Relaxed structures from a DFT study of one Al atom on free-standing pristine monolayer 1H-NbS2

They can include metastable forms and reference structures, such as a clean host or a free molecule. Learned potentials proposed many of the starting structures, and made any amorphous part.

A slab (1 Al, 16 Nb and 32 S atoms), relaxed in rev-vdW-DF2:
49
Lattice="13.3287 0 0 -6.6643 11.543 0 0 0 17" pbc="T T F"
S 6.658 3.849 6.548
S 4.982 0.962 6.579
S 8.329 0.964 6.579
S -0.002 3.814 6.621
S 3.325 3.843 6.584
S 9.994 3.848 6.584
S -1.671 6.735 6.581
S 1.667 6.735 6.586
S 4.998 6.744 6.578
S 8.324 6.748 6.578
S -3.368 9.638 6.62
S -0.003 9.622 6.588
S 3.358 9.636 6.621
S 1.656 0.958 6.72
S 11.671 0.959 6.729
S 6.664 9.628 6.727
Nb 6.657 1.952 8.127
Nb 5.022 4.803 8.13
Nb 8.297 4.806 8.126
Nb 0.002 7.686 8.144
Nb 3.377 1.949 8.165
Nb 0.005 1.959 8.239
Nb 9.945 1.95 8.157
Nb -1.671 4.803 8.155
Nb 1.675 4.801 8.157
Nb 6.663 7.632 8.165
Nb -3.336 7.688 8.154
Nb 3.349 7.689 8.158
Nb -4.966 10.567 8.237
Nb -1.667 10.588 8.154
Nb 1.674 10.595 8.156
Nb 4.968 10.563 8.238
S 5.031 0.968 9.714
S 8.288 0.972 9.71
S 6.661 3.848 9.709
S 3.354 3.878 9.713
S 9.967 3.879 9.704
S -1.666 6.737 9.715
S 1.66 6.739 9.714
S 4.983 6.7 9.72
S 8.343 6.703 9.715
S -0.002 9.615 9.71
S -0.003 3.89 9.753
S -3.3 9.599 9.751
S 3.294 9.599 9.753
S 1.806 1.043 9.937
S 11.52 1.045 9.93
S 6.664 9.458 9.931
Al 13.326 0.001 10.452

A slab (1 Al, 16 Nb and 32 S atoms, net moment 1 μB), relaxed in rev-vdW-DF2:
49
Lattice="13.3287 0 0 -6.6643 11.543 0 0 0 17" pbc="T T F"
S 1.671 0.969 6.273
S 4.991 0.974 6.315
S 8.322 0.967 6.266
S 11.657 0.997 6.321
S 3.333 3.848 6.304
S 6.651 3.849 6.314
S 10.002 3.847 6.294
S -0.009 3.851 6.306
S -1.664 6.732 6.27
S 1.66 6.741 6.307
S 4.994 6.726 6.273
S 8.326 6.739 6.309
S -3.339 9.62 6.308
S 0.004 9.616 6.294
S 3.3 9.607 6.32
S 6.685 9.607 6.312
Nb 4.999 10.581 7.779
Nb 0.059 1.923 7.859
Nb 3.306 1.923 7.869
Nb 6.699 1.905 7.869
Nb 9.93 1.927 7.86
Nb -1.675 4.833 7.862
Nb 1.676 4.803 7.862
Nb 4.987 4.834 7.87
Nb 8.341 4.787 7.859
Nb 3.362 7.645 7.859
Nb -3.296 7.675 7.86
Nb -0.025 7.691 7.862
Nb 6.632 7.652 7.857
Nb -4.977 10.631 7.857
Nb -1.643 10.582 7.859
Nb 1.632 10.638 7.859
S 4.992 0.972 9.418
S 11.659 0.979 9.429
S -0.005 3.849 9.42
S 3.332 3.848 9.432
S 6.653 3.849 9.419
S 9.996 3.845 9.43
S 1.662 6.738 9.419
S 8.325 6.735 9.411
S -3.337 9.624 9.412
S 0.002 9.621 9.429
S 3.316 9.614 9.429
S 6.674 9.614 9.432
S 1.676 0.97 9.459
S 8.319 0.969 9.465
S -1.667 6.733 9.455
S 4.996 6.721 9.459
Al 4.991 10.585 10.734

A slab (1 Al, 16 Nb and 32 S atoms, net moment 1 μB), relaxed in rev-vdW-DF2:
49
Lattice="13.3287 0 0 -6.6643 11.543 0 0 0 17" pbc="T T F"
S 1.599 0.93 6.316
S 4.983 0.931 6.31
S 8.292 0.943 6.308
S 11.633 0.938 6.292
S -0.041 3.832 6.268
S 6.633 3.836 6.275
S 9.955 3.838 6.314
S 3.292 3.862 6.316
S -1.713 6.715 6.315
S 1.639 6.712 6.293
S 4.956 6.717 6.304
S 8.294 6.715 6.304
S -3.371 9.593 6.275
S -0.037 9.604 6.308
S 3.302 9.598 6.272
S 6.623 9.605 6.304
Nb 3.294 1.906 7.776
Nb 9.991 1.903 7.859
Nb -0.07 1.957 7.86
Nb 6.653 1.95 7.855
Nb -1.665 4.768 7.869
Nb 1.568 4.793 7.859
Nb 5.017 4.793 7.858
Nb 8.272 4.789 7.868
Nb -3.378 7.697 7.868
Nb -0.019 7.653 7.858
Nb 3.29 7.699 7.863
Nb 6.636 7.674 7.862
Nb -5.009 10.513 7.858
Nb -1.729 10.518 7.855
Nb 1.669 10.54 7.86
Nb 4.941 10.558 7.863
S 1.615 0.937 9.429
S 4.972 0.938 9.428
S 8.292 0.948 9.41
S 11.631 0.944 9.432
S 3.294 3.844 9.429
S 9.955 3.836 9.417
S -1.711 6.715 9.416
S 1.633 6.711 9.431
S 4.96 6.715 9.421
S 8.294 6.714 9.43
S -0.04 9.601 9.41
S 6.627 9.603 9.422
S -0.045 3.834 9.464
S 6.638 3.836 9.453
S -3.369 9.589 9.454
S 3.299 9.599 9.455
Al 3.291 1.907 10.732

A slab (1 Al, 16 Nb and 32 S atoms), relaxed in rev-vdW-DF2:
49
Lattice="13.3287 0 0 -6.6643 11.543 0 0 0 17" pbc="T T F"
S -3.098 9.502 6.438
S 6.384 9.5 6.439
S 8.309 6.652 6.621
S -1.635 6.668 6.707
S 1.639 6.694 6.737
S 4.92 6.674 6.707
S 0.03 9.64 6.69
S 3.257 9.639 6.694
S 4.9 1.043 6.826
S 8.31 1.003 6.809
S 11.721 1.041 6.829
S 6.634 3.817 6.756
S 9.98 3.812 6.756
S 0.022 3.791 6.868
S 3.266 3.793 6.864
S 1.643 0.924 7.307
Nb -5.02 10.12 7.566
Nb -3.364 7.607 8.178
Nb 6.655 7.608 8.177
Nb -1.585 10.605 8.219
Nb 4.871 10.605 8.222
Nb -1.704 4.78 8.327
Nb 4.988 4.784 8.325
Nb 8.31 4.807 8.29
Nb -0.004 7.722 8.276
Nb 3.287 7.714 8.277
Nb 1.642 10.589 8.316
Nb 6.623 1.957 8.369
Nb 9.999 1.952 8.372
Nb 1.65 4.881 8.4
Nb -0.12 2.057 8.615
Nb 3.409 2.057 8.608
S -3.381 9.631 9.633
S 6.663 9.629 9.638
S -1.719 6.783 9.812
S 5.006 6.788 9.812
S 8.308 6.75 9.802
S 8.308 0.966 9.892
S 6.664 3.878 9.901
S 9.949 3.874 9.902
S 1.637 6.82 9.901
S -0.044 9.639 9.856
S 3.327 9.638 9.856
S 5.009 0.88 9.981
S 11.608 0.877 9.985
S -0.071 4.027 10.019
S 3.363 4.027 10.018
Al -5.024 11.013 10.214
S 1.647 1.569 10.562

A slab (1 Al, 16 Nb and 32 S atoms), relaxed in rev-vdW-DF2:
49
Lattice="13.3287 0 0 -6.6643 11.543 0 0 0 17" pbc="T T F"
S 1.6 6.896 6.241
S -3.132 9.438 6.24
S 6.482 9.449 6.19
S 4.953 6.57 6.444
S 8.346 6.564 6.445
S 3.278 9.607 6.378
S -0.008 9.661 6.445
S 11.574 0.953 6.451
S 3.421 3.56 6.496
S 8.321 1.014 6.568
S 6.668 3.773 6.591
S -1.678 6.525 6.604
S 4.893 0.933 6.698
S 10.082 3.812 6.72
S -0.079 3.671 7.307
Nb -4.983 10.135 7.449
S 1.456 0.969 7.557
Nb 1.889 4.974 7.563
Nb 6.669 7.56 7.924
Nb 3.346 7.689 7.946
Nb 4.886 10.585 7.855
Nb -3.385 7.615 8.01
Nb -0.055 7.744 7.979
Nb 1.678 10.582 8.036
Nb 10.041 1.823 8.136
Nb 4.964 4.699 8.119
Nb -1.626 10.484 8.083
Nb 6.652 1.899 8.178
Nb 8.288 4.787 8.159
Nb 3.545 1.903 8.542
Nb -1.834 4.873 8.508
S 1.625 6.705 9.4
S 6.622 9.555 9.394
S -3.508 9.678 9.422
Nb 0.646 3.001 9.519
S 4.97 6.737 9.546
S 3.395 9.619 9.541
S 2.971 4.028 9.641
S 8.277 6.751 9.618
S 0.04 9.575 9.616
Al 0.661 0.095 9.666
S 8.38 0.899 9.681
S 6.617 3.83 9.724
S -1.716 6.953 9.721
S 5.154 0.784 9.848
S 11.984 1.123 9.759
S 9.842 3.742 9.823
S 2.08 1.332 10.763
S -0.551 4.345 10.81

A slab (1 Al, 16 Nb and 32 S atoms), relaxed in rev-vdW-DF2:
49
Lattice="13.3287 0 0 -6.6643 11.543 0 0 0 17" pbc="T T F"
S 11.144 0.66 6.439
Al -0.37 1.717 6.78
S 8.156 0.92 6.981
S 10.059 3.923 7.013
S 3.21 9.488 6.982
S 6.756 9.637 7.02
S 6.634 3.861 7.096
S -1.669 6.714 7.143
S 4.988 6.703 7.098
S 8.331 6.736 7.107
S -3.357 9.632 7.142
S -0.074 9.586 7.098
S 4.944 0.968 7.186
S 3.322 3.843 7.196
S 1.639 6.685 7.187
S 1.647 0.984 7.366
S 0.007 3.829 7.361
Nb 9.839 1.947 8.386
Nb 4.937 10.436 8.394
Nb 8.323 4.779 8.627
Nb 6.631 7.699 8.63
Nb 1.614 10.545 8.598
Nb 6.686 1.958 8.672
Nb 5.006 4.814 8.708
Nb -3.335 7.698 8.683
Nb -0.022 7.71 8.721
Nb 3.365 7.702 8.674
Nb -1.677 10.556 8.723
Nb 3.409 1.981 8.821
Nb 1.754 4.846 8.822
Nb -1.734 4.892 8.776
Nb -4.963 10.486 8.78
Nb 0.405 2.158 9.431
S 11.699 0.987 9.696
S 8.406 0.957 10.13
S 3.362 9.688 10.136
S 9.974 3.744 10.17
S 6.703 3.865 10.242
S 8.301 6.716 10.19
S 5.026 6.76 10.242
S 6.561 9.649 10.174
S 5.087 0.953 10.292
S -1.705 6.773 10.305
S 1.694 6.816 10.292
S -3.32 9.568 10.31
S 0.037 9.649 10.261
S 3.408 3.892 10.377
S 1.901 0.804 10.561
S -0.02 4.134 10.56

A slab (1 Al, 16 Nb and 32 S atoms), relaxed in rev-vdW-DF2:
49
Lattice="13.3287 0 0 -6.6643 11.543 0 0 0 17" pbc="T T F"
S -3.192 9.449 5.89
S 5.026 0.956 6.034
S 6.594 9.442 5.968
S 11.564 0.906 6.073
S 8.339 1.012 6.14
S 8.353 6.6 6.122
S 0.059 9.576 6.095
S 3.309 9.551 6.111
S 6.65 3.84 6.24
S 3.282 3.901 6.19
S -1.61 6.608 6.225
S 4.994 6.632 6.186
S 1.648 6.678 6.228
S 10.081 3.831 6.277
S 0.012 3.621 6.814
S 1.309 0.985 7.233
Nb -4.888 10.234 7.308
Nb 4.997 10.596 7.507
Nb 3.458 1.975 7.579
Nb -1.653 10.593 7.579
Nb 6.663 1.895 7.727
Nb 10.011 1.878 7.704
Nb -3.324 7.626 7.669
Nb 6.705 7.553 7.675
Nb -0.015 7.73 7.744
Nb 3.373 7.673 7.728
Nb 1.647 10.596 7.671
Nb 4.944 4.759 7.809
Nb 8.325 4.817 7.801
Nb 1.715 4.939 7.941
Nb -1.679 4.848 7.971
Nb 0.796 2.384 9.143
S 6.749 9.626 9.093
S -3.371 9.673 9.103
S 4.921 0.907 9.209
S -0.015 9.691 9.235
S 3.43 9.711 9.194
S 8.353 0.958 9.273
S 11.873 1.065 9.295
S 6.648 3.781 9.321
S 5.039 6.729 9.306
S 8.362 6.726 9.308
S 3.196 3.624 9.442
S 9.979 3.762 9.384
S -1.711 6.896 9.359
S 1.715 6.898 9.376
S -0.065 4.426 9.845
Al 6.573 11.358 10.505
S 1.502 1.141 11.11

A slab (16 Nb and 32 S atoms), relaxed in rev-vdW-DF2:
48
Lattice="13.3287 0 0 -6.6643 11.543 0 0 0 17" pbc="T T F"
S 1.664 0.964 6.917
S 4.992 0.969 6.946
S 8.329 0.963 6.914
S 11.656 0.97 6.945
S 3.333 3.848 6.931
S 9.999 3.848 6.93
S -0.009 3.852 6.944
S 6.656 3.851 6.944
S -1.667 6.734 6.914
S 1.659 6.741 6.944
S 4.996 6.734 6.916
S 8.325 6.74 6.946
S -3.341 9.621 6.945
S 0.002 9.617 6.93
S 3.323 9.622 6.945
S 6.666 9.619 6.932
Nb 0.025 1.912 8.499
Nb 3.313 1.924 8.5
Nb 6.693 1.909 8.5
Nb 9.972 1.925 8.5
Nb -1.677 4.83 8.5
Nb 1.678 4.802 8.499
Nb 4.989 4.827 8.5
Nb 8.346 4.798 8.499
Nb -3.303 7.679 8.5
Nb -0.024 7.694 8.5
Nb 3.355 7.68 8.499
Nb 6.643 7.692 8.499
Nb -5.006 10.601 8.499
Nb -1.65 10.573 8.5
Nb 1.654 10.602 8.499
Nb 5.01 10.575 8.5
S 1.664 0.964 10.082
S 4.992 0.969 10.054
S 8.329 0.962 10.084
S 11.656 0.97 10.053
S 3.333 3.848 10.068
S 9.999 3.847 10.07
S -0.009 3.851 10.055
S 6.656 3.85 10.055
S -1.667 6.734 10.086
S 1.659 6.74 10.055
S 4.995 6.735 10.082
S 8.325 6.74 10.053
S -3.341 9.621 10.054
S 0.002 9.617 10.069
S 3.322 9.621 10.053
S 6.665 9.619 10.066
